Relaxed structures from a DFT study of interstitial H near the interface of pseudomorphic Al0.25Ga0.75N on GaN(0001)

They can include metastable forms and reference structures, such as a clean host or a free molecule. Learned potentials proposed many of the starting structures, and made any amorphous part.

A periodic cell (Al20Ga140HN160, charge +1), relaxed in r2SCAN:
321
Lattice="12.7344 0 0 0 11.0283 0 0 0 25.7721" pbc="T T T"
H 5.482 7.391 0.595
N 6.496 7.497 0.553
N 0.001 1.835 0.707
N 3.173 1.803 0.656
N 6.365 1.838 0.707
N 9.559 1.857 0.658
N 4.751 4.534 0.709
N 1.583 4.588 0.713
N 7.937 4.598 0.701
N 11.138 4.601 0.705
N 3.175 7.335 0.72
N 9.528 7.358 0.702
N 12.713 7.357 0.657
N 1.602 10.088 0.709
N 4.782 10.1 0.704
N 11.146 10.111 0.705
N 7.998 10.154 0.694
Ga 1.583 0.899 1.336
Ga 4.769 0.919 1.335
Ga 11.135 0.924 1.333
Ga 7.982 0.952 1.335
Ga 3.132 3.595 1.34
Ga 9.549 3.679 1.333
Ga 12.717 3.668 1.348
Ga 1.518 6.428 1.34
Ga 7.963 6.415 1.342
Ga 11.127 6.438 1.333
Ga 9.56 9.198 1.343
Ga 12.731 9.187 1.337
Ga 6.37 3.659 1.36
Ga 3.191 9.191 1.364
Ga 6.42 9.302 1.35
Ga 4.423 6.17 1.534
N 1.585 0.913 3.29
N 4.767 0.915 3.29
N 7.957 0.921 3.289
N 11.133 0.92 3.288
N 3.173 3.664 3.294
N 6.357 3.671 3.305
N 9.539 3.678 3.287
N 12.724 3.674 3.297
N 1.577 6.431 3.293
N 7.934 6.433 3.281
N 11.129 6.434 3.287
N 3.18 9.184 3.307
N 6.364 9.19 3.286
N 9.544 9.189 3.293
N 12.728 9.184 3.291
N 4.741 6.407 3.358
Ga 3.172 1.822 3.945
Ga 6.364 1.826 3.939
Ga 9.547 1.84 3.938
Ga 12.725 1.834 3.934
Ga 1.577 4.588 3.942
Ga 7.951 4.591 3.94
Ga 11.132 4.595 3.934
Ga 6.361 7.358 3.934
Ga 9.54 7.354 3.932
Ga 12.714 7.352 3.942
Ga 1.579 10.108 3.939
Ga 4.77 10.11 3.942
Ga 7.963 10.114 3.941
Ga 11.137 10.11 3.933
Ga 4.768 4.543 3.991
Ga 3.14 7.367 3.982
N 3.176 1.833 5.891
N 6.361 1.834 5.888
N 9.544 1.838 5.887
N 12.728 1.835 5.885
N 1.585 4.592 5.889
N 4.766 4.583 5.916
N 7.95 4.594 5.887
N 11.134 4.594 5.884
N 6.353 7.349 5.878
N 9.538 7.349 5.881
N 12.724 7.349 5.889
N 3.169 7.351 5.91
N 1.584 10.106 5.888
N 4.769 10.106 5.889
N 7.952 10.107 5.887
N 11.136 10.107 5.884
Ga 1.581 0.915 6.532
Ga 4.77 0.916 6.534
Ga 7.954 0.917 6.531
Ga 11.136 0.917 6.528
Ga 3.167 3.667 6.545
Ga 6.367 3.667 6.544
Ga 9.544 3.675 6.53
Ga 12.724 3.672 6.53
Ga 1.575 6.427 6.542
Ga 4.766 6.43 6.539
Ga 7.949 6.432 6.529
Ga 11.13 6.43 6.529
Ga 3.175 9.195 6.542
Ga 6.361 9.189 6.531
Ga 9.545 9.188 6.529
Ga 12.725 9.188 6.531
N 1.585 0.917 8.48
N 4.77 0.917 8.482
N 7.954 0.917 8.479
N 11.137 0.918 8.478
N 3.175 3.673 8.488
N 6.363 3.673 8.489
N 9.545 3.676 8.478
N 12.728 3.675 8.481
N 1.584 6.43 8.486
N 4.769 6.431 8.483
N 7.951 6.432 8.477
N 11.135 6.432 8.478
N 3.178 9.19 8.488
N 6.362 9.188 8.479
N 9.545 9.188 8.479
N 12.729 9.189 8.479
Ga 3.178 1.834 9.124
Ga 6.363 1.833 9.126
Ga 9.546 1.837 9.119
Ga 12.728 1.835 9.122
Ga 1.584 4.593 9.127
Ga 4.769 4.593 9.126
Ga 7.956 4.595 9.124
Ga 11.135 4.595 9.121
Ga 3.177 7.349 9.125
Ga 9.544 7.35 9.121
Ga 6.362 7.351 9.123
Ga 12.726 7.351 9.121
Ga 1.583 10.109 9.125
Ga 4.773 10.108 9.125
Ga 7.954 10.108 9.121
Ga 11.138 10.109 9.121
N 3.181 1.837 11.071
N 6.364 1.835 11.076
N 9.548 1.838 11.067
N 12.731 1.835 11.073
N 1.59 4.596 11.077
N 4.77 4.596 11.076
N 7.959 4.597 11.074
N 11.137 4.596 11.073
N 3.18 7.349 11.076
N 9.547 7.349 11.072
N 6.364 7.352 11.07
N 12.73 7.352 11.069
N 1.586 10.11 11.075
N 4.775 10.11 11.075
N 7.954 10.11 11.073
N 11.142 10.11 11.072
Ga 1.589 0.92 11.716
Ga 4.771 0.919 11.717
Ga 7.958 0.919 11.714
Ga 11.138 0.92 11.713
Ga 3.18 3.674 11.716
Ga 6.364 3.676 11.704
Ga 9.548 3.674 11.714
Ga 12.73 3.675 11.704
Ga 1.586 6.434 11.716
Ga 4.774 6.434 11.716
Ga 7.955 6.434 11.715
Ga 11.14 6.434 11.714
Ga 3.18 9.19 11.705
Ga 6.365 9.188 11.716
Ga 9.548 9.19 11.703
Ga 12.731 9.188 11.715
N -0.001 3.677 13.649
N 6.366 3.677 13.649
N 3.183 9.191 13.649
N 9.55 9.191 13.648
N 1.622 0.938 13.673
N 4.743 0.938 13.673
N 7.99 0.938 13.671
N 11.111 0.938 13.671
N 3.183 3.641 13.673
N 9.55 3.642 13.671
N 1.56 6.452 13.673
N 4.806 6.452 13.673
N 7.927 6.452 13.672
N 11.173 6.452 13.671
N -0.001 9.155 13.672
N 6.366 9.155 13.673
Ga -0.001 1.839 14.288
Al 3.183 1.839 14.276
Ga 6.367 1.84 14.287
Al 9.551 1.839 14.274
Ga 1.591 4.596 14.288
Ga 4.775 4.596 14.289
Ga 7.958 4.596 14.287
Ga 11.142 4.596 14.287
Al 0 7.353 14.275
Ga 3.183 7.353 14.289
Al 6.367 7.353 14.276
Ga 9.551 7.354 14.287
Ga 1.591 10.11 14.288
Ga 4.774 10.11 14.289
Ga 7.959 10.11 14.287
Ga 11.142 10.11 14.286
N 3.185 1.841 16.17
N 9.553 1.84 16.167
N 0.002 1.876 16.244
N 6.368 1.877 16.243
N 1.562 4.58 16.245
N 4.807 4.58 16.245
N 7.93 4.579 16.244
N 11.176 4.579 16.243
N 0.003 7.354 16.169
N 3.185 7.39 16.245
N 6.369 7.354 16.17
N 9.553 7.39 16.243
N 1.625 10.094 16.244
N 4.746 10.094 16.245
N 7.992 10.094 16.243
N 11.115 10.094 16.242
Ga 1.599 0.924 16.846
Ga 4.771 0.926 16.844
Ga 7.967 0.927 16.842
Ga 11.139 0.925 16.844
Al 0.002 3.678 16.841
Ga 3.185 3.672 16.846
Al 6.368 3.679 16.84
Ga 9.553 3.671 16.842
Ga 1.588 6.439 16.846
Ga 4.783 6.439 16.846
Ga 7.955 6.439 16.844
Ga 11.152 6.439 16.843
Ga 0.002 9.185 16.845
Al 3.185 9.192 16.841
Ga 6.369 9.186 16.844
Al 9.554 9.193 16.837
N 0.004 3.679 18.735
N 6.369 3.68 18.733
N 3.186 9.192 18.734
N 9.557 9.195 18.729
N 1.629 0.941 18.805
N 4.745 0.943 18.802
N 7.996 0.945 18.8
N 11.114 0.941 18.802
N 3.187 3.642 18.806
N 9.556 3.642 18.801
N 1.564 6.455 18.806
N 4.813 6.456 18.807
N 7.931 6.456 18.804
N 11.183 6.455 18.802
N 0.005 9.155 18.804
N 6.371 9.157 18.805
Ga 0.004 1.847 19.403
Al 3.186 1.842 19.404
Ga 6.37 1.848 19.4
Al 9.556 1.842 19.4
Ga 1.589 4.595 19.404
Ga 4.784 4.595 19.403
Ga 7.958 4.592 19.396
Ga 11.153 4.595 19.401
Al 0.006 7.356 19.403
Ga 3.188 7.362 19.404
Al 6.373 7.356 19.401
Ga 9.56 7.364 19.394
Ga 1.601 10.109 19.404
Ga 4.77 10.112 19.396
Ga 7.973 10.113 19.393
Ga 11.143 10.11 19.401
N 3.187 1.843 21.297
N 9.559 1.844 21.291
N 0.009 7.356 21.296
N 6.377 7.359 21.298
N 0.005 1.88 21.365
N 6.371 1.881 21.363
N 1.563 4.58 21.368
N 4.812 4.581 21.369
N 7.931 4.574 21.357
N 11.181 4.58 21.364
N 3.191 7.392 21.37
N 9.565 7.398 21.354
N 1.632 10.092 21.367
N 4.742 10.098 21.358
N 8.006 10.102 21.353
N 11.119 10.095 21.363
Ga 7.976 6.434 21.932
Ga 6.377 9.208 21.93
Ga 1.601 0.924 21.962
Ga 4.773 0.929 21.959
Ga 7.973 0.933 21.956
Ga 11.142 0.927 21.962
Al 0.004 3.678 21.965
Ga 3.185 3.672 21.963
Al 6.372 3.679 21.962
Ga 9.558 3.672 21.959
Ga 1.591 6.439 21.964
Ga 4.789 6.441 21.956
Ga 11.158 6.44 21.958
Ga 0.006 9.187 21.962
Al 3.19 9.194 21.965
Al 9.56 9.197 21.957
N 1.629 0.937 23.924
N 4.745 0.943 23.923
N 11.111 0.943 23.923
N 8.001 0.957 23.917
N 3.188 3.639 23.93
N 9.555 3.643 23.921
N 0.003 3.677 23.863
N 6.368 3.683 23.863
N 7.96 6.448 23.891
N 1.568 6.454 23.932
N 4.84 6.467 23.937
N 11.187 6.457 23.921
N 0.007 9.153 23.924
N 3.194 9.186 23.869
N 6.385 9.187 23.885
N 9.559 9.196 23.856
Al 6.431 7.388 24.404
Ga 0.003 1.842 24.522
Al 3.185 1.833 24.524
Ga 6.372 1.846 24.52
Al 9.559 1.848 24.529
Ga 1.588 4.591 24.523
Ga 4.783 4.598 24.509
Ga 7.96 4.595 24.512
Ga 11.149 4.598 24.52
Al 0.004 7.357 24.526
Ga 3.195 7.352 24.512
Ga 9.567 7.363 24.513
Ga 1.601 10.105 24.523
Ga 4.783 10.113 24.513
Ga 7.981 10.13 24.508
Ga 11.147 10.113 24.52

A periodic cell (Al20Ga140HN160, net moment 1 μB), relaxed in r2SCAN:
321
Lattice="12.7344 0 0 0 11.0283 0 0 0 25.7721" pbc="T T T"
N -0.001 1.837 0.709
N 3.183 1.837 0.668
N 6.371 1.848 0.711
N 9.552 1.839 0.664
N 1.585 4.59 0.71
N 4.775 4.595 0.709
N 7.958 4.598 0.71
N 11.143 4.592 0.71
N 3.178 7.349 0.701
N 12.73 7.35 0.661
N 6.364 7.355 0.669
N 9.548 7.356 0.711
N 1.589 10.108 0.703
N 4.8 10.126 0.72
N 7.966 10.111 0.711
N 11.141 10.108 0.71
Ga 1.593 0.924 1.347
Ga 11.137 0.922 1.345
Ga 3.179 3.675 1.345
Ga 9.551 3.671 1.344
Ga 1.574 6.43 1.347
Ga 4.778 6.435 1.347
Ga 7.956 6.436 1.347
Ga 11.143 6.432 1.343
Ga 3.175 9.186 1.343
Ga 12.727 9.177 1.348
Ga 7.97 0.928 1.35
Ga 4.767 0.96 1.377
Ga 6.37 3.689 1.362
Ga 12.729 3.673 1.357
Ga 6.395 9.166 1.377
Ga 9.559 9.187 1.364
N 1.594 0.92 3.295
N 4.775 0.926 3.309
N 7.961 0.921 3.298
N 11.14 0.92 3.296
N -0.001 3.675 3.303
N 3.183 3.675 3.295
N 6.367 3.679 3.306
N 9.55 3.674 3.295
N 1.589 6.435 3.295
N 4.777 6.436 3.295
N 7.957 6.436 3.297
N 11.143 6.434 3.295
N 0.001 9.187 3.296
N 3.189 9.193 3.285
N 6.371 9.188 3.309
N 9.552 9.191 3.307
Ga 6.373 1.843 3.948
Ga 9.553 1.84 3.944
Ga 12.733 1.837 3.94
Ga 1.591 4.596 3.94
Ga 4.772 4.596 3.942
Ga 7.962 4.597 3.942
Ga 11.141 4.596 3.939
Ga 3.183 7.352 3.936
Ga 9.551 7.351 3.942
Ga 12.732 7.351 3.944
Ga 1.592 10.11 3.936
Ga 4.777 10.111 3.943
Ga 7.964 10.113 3.949
Ga 11.145 10.111 3.942
Ga 3.178 1.843 3.95
Ga 6.367 7.347 3.951
N -0.001 1.837 5.891
N 3.182 1.839 5.896
N 6.367 1.839 5.896
N 9.55 1.838 5.894
N 1.591 4.596 5.891
N 4.773 4.596 5.892
N 7.958 4.596 5.893
N 11.141 4.595 5.891
N 3.182 7.354 5.887
N 6.366 7.352 5.897
N 9.55 7.352 5.893
N 12.733 7.352 5.893
N 1.592 10.109 5.887
N 4.774 10.11 5.891
N 7.959 10.111 5.896
N 11.143 10.11 5.892
Ga 1.589 0.918 6.532
Ga 4.774 0.92 6.533
Ga 7.959 0.92 6.536
Ga 11.142 0.919 6.532
Ga 3.182 3.678 6.534
Ga 6.366 3.678 6.534
Ga 9.55 3.677 6.532
Ga 12.733 3.676 6.531
Ga 1.591 6.434 6.53
Ga 4.772 6.434 6.533
Ga 7.959 6.433 6.534
Ga 11.141 6.432 6.532
Ga 0 9.19 6.531
Ga 3.182 9.19 6.533
Ga 6.366 9.191 6.534
Ga 9.551 9.19 6.534
N 1.59 0.918 8.484
N 4.774 0.918 8.485
N 7.957 0.919 8.486
N 11.141 0.919 8.484
N 3.182 3.676 8.485
N 6.365 3.676 8.488
N 9.549 3.676 8.485
N 12.733 3.676 8.486
N 1.591 6.433 8.483
N 4.773 6.433 8.484
N 7.958 6.433 8.486
N 11.141 6.433 8.484
N -0.001 9.19 8.483
N 3.182 9.19 8.486
N 6.365 9.19 8.485
N 9.55 9.19 8.488
Ga 3.182 1.838 9.12
Ga 6.365 1.837 9.123
Ga 9.55 1.838 9.121
Ga 12.733 1.836 9.122
Ga 1.591 4.596 9.122
Ga 4.772 4.596 9.123
Ga 7.959 4.596 9.123
Ga 11.14 4.595 9.122
Ga -0.001 7.352 9.119
Ga 3.182 7.351 9.123
Ga 6.365 7.352 9.12
Ga 9.55 7.35 9.123
Ga 1.589 10.109 9.123
Ga 4.775 10.11 9.123
Ga 7.957 10.11 9.123
Ga 11.143 10.11 9.122
N 3.181 1.837 11.072
N 6.364 1.835 11.078
N 9.548 1.837 11.073
N 12.732 1.835 11.077
N 1.592 4.596 11.077
N 4.77 4.596 11.078
N 7.959 4.596 11.078
N 11.138 4.596 11.077
N 3.181 7.349 11.078
N 9.548 7.349 11.078
N 6.364 7.352 11.073
N 12.732 7.352 11.072
N 1.587 10.11 11.078
N 4.775 10.11 11.078
N 7.954 10.11 11.078
N 11.143 10.11 11.077
Ga 1.591 0.919 11.714
Ga 4.771 0.919 11.714
Ga 7.958 0.919 11.714
Ga 11.139 0.919 11.713
Ga 3.181 3.673 11.714
Ga 6.364 3.675 11.703
Ga 9.548 3.674 11.713
Ga 12.732 3.675 11.702
Ga 1.588 6.433 11.714
Ga 4.774 6.434 11.714
Ga 7.954 6.433 11.714
Ga 11.142 6.433 11.713
Ga 3.181 9.189 11.704
Ga 6.364 9.188 11.714
Ga 9.548 9.19 11.702
Ga 12.732 9.187 11.714
N 12.731 3.675 13.65
N 1.62 0.935 13.675
N 4.741 0.935 13.676
N 7.987 0.936 13.675
N 11.108 0.936 13.674
N 3.18 3.638 13.675
N 9.547 3.639 13.674
N 6.364 3.675 13.651
N 1.558 6.45 13.675
N 11.17 6.45 13.674
N 4.803 6.45 13.676
N 7.924 6.45 13.675
N 3.181 9.189 13.652
N 6.363 9.153 13.676
N 9.547 9.189 13.651
N 12.732 9.153 13.675
Al 3.181 1.836 14.275
Ga 6.364 1.837 14.287
Al 9.548 1.837 14.273
Ga 12.731 1.837 14.285
Ga 1.588 4.593 14.286
Ga 4.772 4.594 14.286
Ga 7.955 4.594 14.286
Ga 11.14 4.594 14.285
Ga 3.18 7.351 14.287
Al 6.364 7.351 14.275
Ga 9.547 7.351 14.285
Al 12.731 7.351 14.273
Ga 1.589 10.108 14.287
Ga 4.772 10.108 14.288
Ga 7.956 10.108 14.286
Ga 11.139 10.108 14.285
N 3.181 1.836 16.171
N 9.547 1.837 16.168
N 6.363 1.872 16.247
N 12.731 1.871 16.244
N 1.557 4.574 16.244
N 4.802 4.576 16.245
N 7.924 4.576 16.244
N 11.17 4.575 16.243
N 12.73 7.35 16.168
N 3.179 7.386 16.247
N 6.363 7.352 16.171
N 9.546 7.386 16.243
N 1.619 10.089 16.247
N 4.74 10.09 16.249
N 7.985 10.09 16.246
N 11.107 10.089 16.244
Ga 1.594 0.921 16.843
Ga 4.766 0.921 16.846
Ga 7.962 0.922 16.842
Ga 11.133 0.921 16.841
Ga 3.18 3.667 16.843
Al 6.363 3.675 16.84
Ga 9.547 3.668 16.842
Al 12.73 3.673 16.838
Ga 1.58 6.433 16.842
Ga 4.777 6.435 16.843
Ga 7.949 6.435 16.843
Ga 11.144 6.434 16.841
Al 3.179 9.188 16.843
Ga 6.363 9.182 16.845
Al 9.546 9.188 16.838
Ga 12.729 9.181 16.841
N 6.363 3.676 18.733
N 12.729 3.672 18.731
N 3.179 9.187 18.74
N 9.546 9.188 18.731
N 1.621 0.936 18.804
N 4.74 0.935 18.81
N 7.99 0.938 18.802
N 11.105 0.937 18.8
N 3.18 3.634 18.803
N 9.546 3.637 18.801
N 1.552 6.447 18.802
N 11.169 6.449 18.8
N 4.804 6.45 18.805
N 7.92 6.452 18.802
N 12.728 9.148 18.801
N 6.362 9.152 18.81
Al 3.178 1.836 19.402
Ga 6.368 1.846 19.399
Al 9.549 1.838 19.4
Ga 12.729 1.841 19.401
Ga 1.58 4.585 19.399
Ga 4.776 4.589 19.401
Ga 7.951 4.592 19.4
Ga 11.143 4.589 19.401
Ga 3.176 7.35 19.398
Al 6.362 7.35 19.402
Al 12.726 7.347 19.398
Ga 9.546 7.356 19.399
Ga 1.587 10.104 19.398
Ga 4.765 10.104 19.403
Ga 7.964 10.107 19.397
Ga 11.131 10.105 19.396
N 3.181 1.833 21.297
N 9.55 1.839 21.292
N 12.724 7.345 21.289
N 6.359 7.354 21.298
N 6.37 1.881 21.363
N 12.731 1.869 21.361
N 1.552 4.564 21.359
N 4.802 4.575 21.364
N 7.925 4.58 21.36
N 11.171 4.572 21.361
N 3.171 7.38 21.362
N 9.545 7.388 21.36
N 1.613 10.084 21.363
N 4.735 10.088 21.385
N 7.991 10.094 21.361
N 11.102 10.09 21.355
Ga 4.772 0.932 21.945
Al 3.17 9.18 21.926
Ga 6.373 9.184 21.945
Ga 1.592 0.918 21.962
Ga 7.968 0.926 21.96
Ga 11.132 0.919 21.963
Ga 3.177 3.666 21.966
Al 6.367 3.686 21.956
Ga 9.547 3.669 21.964
Al 12.726 3.667 21.963
Ga 1.567 6.42 21.954
Ga 4.774 6.434 21.961
Ga 7.949 6.438 21.965
Ga 11.139 6.43 21.963
Al 9.55 9.186 21.954
Ga 12.716 9.174 21.954
N 2.974 9.065 23.826
N 9.564 9.178 23.848
N 1.625 0.929 23.924
N 7.999 0.945 23.925
N 11.103 0.933 23.922
N 4.771 0.999 23.915
N 3.179 3.628 23.926
N 9.544 3.637 23.923
N 6.374 3.713 23.851
N 12.718 3.658 23.856
N 1.508 6.402 23.913
N 11.16 6.441 23.921
N 4.797 6.457 23.924
N 7.914 6.466 23.924
N 12.685 9.13 23.913
N 6.421 9.152 23.916
Al 3.174 1.838 24.549
Al 9.559 1.846 24.54
Ga 12.723 1.839 24.532
Ga 6.419 1.924 24.536
Ga 1.564 4.557 24.532
Ga 4.774 4.59 24.532
Ga 7.966 4.614 24.532
Ga 11.14 4.587 24.531
Ga 3.124 7.228 24.537
Al 6.359 7.347 24.55
Ga 9.547 7.35 24.533
Al 12.709 7.335 24.538
H 3.633 9.408 24.516
Ga 1.473 10.122 24.539
Ga 8.045 10.113 24.537
Ga 11.125 10.105 24.533
Ga 5.2 10.364 24.654

A periodic cell (Al20Ga140HN160, net moment 1 μB), relaxed in r2SCAN:
321
Lattice="12.7344 0 0 0 11.0283 0 0 0 25.7721" pbc="T T T"
H 5.371 7.929 0.339
N 6.238 7.425 0.594
N 0 1.841 0.706
N 3.177 1.825 0.658
N 6.368 1.836 0.706
N 9.554 1.852 0.657
N 1.585 4.593 0.706
N 4.765 4.557 0.702
N 7.934 4.61 0.698
N 11.137 4.602 0.704
N 3.192 7.343 0.712
N 9.527 7.367 0.697
N 12.726 7.356 0.658
N 1.6 10.101 0.707
N 4.789 10.099 0.711
N 7.989 10.133 0.701
N 11.146 10.112 0.705
Ga 1.59 0.915 1.337
Ga 4.763 0.928 1.337
Ga 7.978 0.948 1.34
Ga 11.14 0.927 1.336
Ga 3.159 3.644 1.339
Ga 9.553 3.675 1.335
Ga 12.727 3.676 1.348
Ga 1.569 6.434 1.336
Ga 11.149 6.439 1.335
Ga 0.002 9.187 1.338
Ga 6.36 3.661 1.355
Ga 4.687 6.321 1.411
Ga 8.02 6.398 1.366
Ga 3.18 9.19 1.362
Ga 9.566 9.204 1.355
Ga 6.422 9.318 1.412
N 1.589 0.919 3.291
N 4.77 0.92 3.291
N 7.96 0.924 3.292
N 11.137 0.924 3.289
N 3.177 3.672 3.292
N 6.361 3.675 3.301
N 9.541 3.683 3.287
N 12.727 3.679 3.297
N 1.583 6.435 3.289
N 4.768 6.423 3.32
N 7.938 6.445 3.281
N 11.133 6.439 3.286
N 3.184 9.189 3.306
N 6.373 9.2 3.32
N 9.55 9.195 3.3
N 12.732 9.189 3.29
Ga 3.176 1.835 3.942
Ga 6.364 1.834 3.941
Ga 9.551 1.845 3.94
Ga 12.731 1.84 3.935
Ga 1.585 4.595 3.937
Ga 7.95 4.591 3.942
Ga 11.137 4.599 3.934
Ga 9.55 7.362 3.941
Ga 12.727 7.355 3.939
Ga 1.586 10.112 3.939
Ga 11.146 10.116 3.937
Ga 4.766 4.575 3.96
Ga 3.165 7.355 3.951
Ga 6.355 7.358 3.951
Ga 4.764 10.119 3.952
Ga 7.974 10.124 3.96
N 3.18 1.838 5.891
N 6.364 1.839 5.89
N 9.547 1.842 5.889
N 12.731 1.839 5.887
N 1.587 4.596 5.888
N 4.77 4.593 5.9
N 7.953 4.6 5.887
N 11.137 4.598 5.885
N 3.178 7.353 5.895
N 6.361 7.354 5.891
N 9.543 7.354 5.887
N 12.729 7.353 5.888
N 1.588 10.11 5.889
N 4.771 10.111 5.896
N 7.958 10.113 5.9
N 11.14 10.112 5.888
Ga 1.586 0.919 6.531
Ga 4.771 0.922 6.536
Ga 7.957 0.925 6.537
Ga 11.14 0.922 6.53
Ga 3.175 3.675 6.536
Ga 6.364 3.675 6.537
Ga 9.548 3.68 6.53
Ga 12.729 3.677 6.529
Ga 1.584 6.432 6.533
Ga 4.769 6.433 6.536
Ga 7.954 6.435 6.535
Ga 11.138 6.434 6.53
Ga 3.178 9.192 6.537
Ga 6.364 9.194 6.537
Ga 9.551 9.192 6.536
Ga 12.731 9.191 6.531
N 1.589 0.919 8.482
N 4.773 0.92 8.486
N 7.957 0.921 8.486
N 11.14 0.92 8.482
N 3.18 3.676 8.485
N 6.365 3.677 8.488
N 9.547 3.678 8.481
N 12.731 3.677 8.483
N 1.588 6.433 8.483
N 4.772 6.434 8.485
N 7.956 6.434 8.483
N 11.139 6.434 8.481
N 3.181 9.191 8.488
N 6.365 9.191 8.485
N 9.549 9.191 8.487
N 12.732 9.191 8.482
Ga 3.18 1.838 9.122
Ga 6.365 1.837 9.126
Ga 9.549 1.84 9.12
Ga 12.732 1.838 9.121
Ga 1.589 4.596 9.123
Ga 4.771 4.596 9.124
Ga 7.958 4.597 9.124
Ga 11.139 4.597 9.121
Ga 3.18 7.351 9.124
Ga 6.364 7.353 9.123
Ga 9.549 7.351 9.124
Ga 12.731 7.353 9.12
Ga 1.587 10.111 9.123
Ga 4.774 10.111 9.124
Ga 7.956 10.111 9.124
Ga 11.142 10.111 9.123
N 3.181 1.838 11.072
N 6.365 1.836 11.079
N 9.549 1.839 11.072
N 12.732 1.836 11.076
N 1.592 4.597 11.077
N 4.771 4.597 11.078
N 7.959 4.597 11.077
N 11.138 4.597 11.076
N 3.181 7.35 11.077
N 9.549 7.35 11.077
N 6.365 7.352 11.073
N 12.732 7.352 11.071
N 1.587 10.111 11.077
N 4.776 10.111 11.078
N 7.955 10.111 11.077
N 11.143 10.111 11.077
Ga 1.591 0.92 11.714
Ga 4.771 0.92 11.715
Ga 7.959 0.92 11.715
Ga 11.139 0.92 11.714
Ga 3.181 3.674 11.715
Ga 6.365 3.676 11.704
Ga 9.549 3.675 11.714
Ga 12.732 3.676 11.703
Ga 1.588 6.434 11.714
Ga 4.775 6.434 11.715
Ga 7.955 6.434 11.715
Ga 11.142 6.434 11.714
Ga 3.181 9.19 11.704
Ga 6.365 9.189 11.715
Ga 9.549 9.191 11.703
Ga 12.732 9.188 11.714
N -0.001 3.676 13.65
N 1.622 0.937 13.674
N 4.743 0.936 13.675
N 7.99 0.937 13.674
N 11.111 0.937 13.674
N 3.183 3.64 13.674
N 9.55 3.64 13.674
N 6.366 3.676 13.651
N 1.56 6.451 13.674
N 4.806 6.451 13.675
N 7.927 6.451 13.675
N 11.173 6.451 13.674
N -0.001 9.154 13.674
N 3.183 9.19 13.651
N 6.366 9.154 13.675
N 9.55 9.19 13.65
Ga -0.001 1.838 14.287
Al 3.183 1.837 14.275
Ga 6.367 1.838 14.287
Al 9.55 1.838 14.274
Ga 1.59 4.594 14.287
Ga 4.774 4.595 14.287
Ga 7.958 4.594 14.287
Ga 11.142 4.594 14.287
Al -0.001 7.352 14.274
Ga 3.183 7.352 14.287
Al 6.366 7.352 14.276
Ga 9.55 7.352 14.287
Ga 1.591 10.109 14.287
Ga 4.774 10.108 14.287
Ga 7.959 10.109 14.287
Ga 11.142 10.109 14.287
N 3.183 1.837 16.169
N 9.551 1.837 16.168
N 0 1.873 16.244
N 6.367 1.873 16.244
N 1.56 4.576 16.244
N 4.806 4.576 16.245
N 7.928 4.576 16.245
N 11.174 4.576 16.244
N 0 7.352 16.168
N 3.184 7.387 16.245
N 6.367 7.351 16.17
N 9.551 7.387 16.245
N 1.623 10.091 16.244
N 4.745 10.09 16.245
N 7.99 10.091 16.245
N 11.112 10.091 16.244
Ga 1.598 0.921 16.844
Ga 4.769 0.922 16.843
Ga 7.966 0.922 16.843
Ga 11.137 0.921 16.844
Al 0 3.675 16.84
Ga 3.183 3.667 16.843
Al 6.367 3.674 16.839
Ga 9.552 3.668 16.843
Ga 1.586 6.435 16.843
Ga 4.781 6.436 16.844
Ga 7.953 6.436 16.844
Ga 11.15 6.435 16.843
Ga 0 9.182 16.844
Al 3.183 9.189 16.84
Ga 6.367 9.182 16.844
Al 9.552 9.19 16.839
N 0.001 3.674 18.733
N 6.368 3.673 18.731
N 3.184 9.189 18.732
N 9.553 9.19 18.731
N 1.626 0.936 18.803
N 4.743 0.937 18.802
N 7.994 0.938 18.801
N 11.111 0.937 18.802
N 3.183 3.635 18.802
N 9.553 3.636 18.801
N 1.56 6.45 18.802
N 4.809 6.45 18.804
N 7.928 6.45 18.804
N 11.178 6.45 18.801
N 0.002 9.15 18.802
N 6.369 9.151 18.804
Ga 0.001 1.843 19.403
Al 3.184 1.836 19.402
Ga 6.368 1.842 19.401
Al 9.553 1.836 19.401
Ga 1.587 4.59 19.402
Ga 4.781 4.587 19.398
Ga 7.955 4.587 19.397
Ga 11.15 4.59 19.401
Al 0.002 7.351 19.401
Ga 3.183 7.358 19.4
Al 6.369 7.35 19.4
Ga 9.555 7.359 19.397
Ga 1.599 10.105 19.403
Ga 4.769 10.105 19.399
Ga 7.968 10.106 19.398
Ga 11.14 10.105 19.402
N 3.184 1.835 21.292
N 9.554 1.836 21.291
N 6.37 7.349 21.296
N 0.003 7.351 21.292
N 0.002 1.874 21.363
N 6.369 1.873 21.361
N 1.56 4.574 21.363
N 4.808 4.569 21.359
N 7.928 4.569 21.358
N 11.178 4.575 21.362
N 3.183 7.389 21.361
N 9.558 7.391 21.358
N 1.628 10.088 21.364
N 4.742 10.089 21.361
N 7.998 10.091 21.358
N 11.114 10.089 21.362
Ga 4.775 6.428 21.945
Ga 7.966 6.428 21.937
Ga 6.371 9.191 21.944
Ga 1.599 0.92 21.963
Ga 4.769 0.922 21.961
Ga 7.969 0.924 21.96
Ga 11.139 0.921 21.963
Al 0.001 3.673 21.964
Ga 3.182 3.664 21.961
Al 6.367 3.672 21.959
Ga 9.555 3.665 21.959
Ga 1.585 6.434 21.962
Ga 11.155 6.435 21.96
Ga 0.003 9.182 21.963
Al 3.185 9.188 21.965
Al 9.556 9.191 21.959
N 1.627 0.935 23.922
N 4.743 0.937 23.922
N 7.997 0.94 23.92
N 11.11 0.938 23.922
N 3.182 3.631 23.921
N 9.553 3.634 23.92
N 0 3.674 23.858
N 6.367 3.673 23.856
N 1.559 6.45 23.923
N 4.814 6.444 23.909
N 7.947 6.44 23.905
N 11.182 6.453 23.921
N 0.004 9.149 23.922
N 6.377 9.149 23.909
N 3.191 9.185 23.863
N 9.555 9.191 23.856
Al 6.396 7.334 24.41
Ga 0.002 1.84 24.524
Al 3.181 1.833 24.53
Ga 6.37 1.839 24.523
Al 9.555 1.838 24.529
Ga 1.586 4.588 24.524
Ga 4.777 4.583 24.515
Ga 7.957 4.582 24.509
Ga 11.148 4.592 24.521
Ga 3.181 7.348 24.516
Al 0.002 7.353 24.53
Ga 9.562 7.36 24.509
Ga 1.599 10.104 24.525
Ga 4.778 10.11 24.516
Ga 7.971 10.111 24.514
Ga 11.146 10.109 24.523
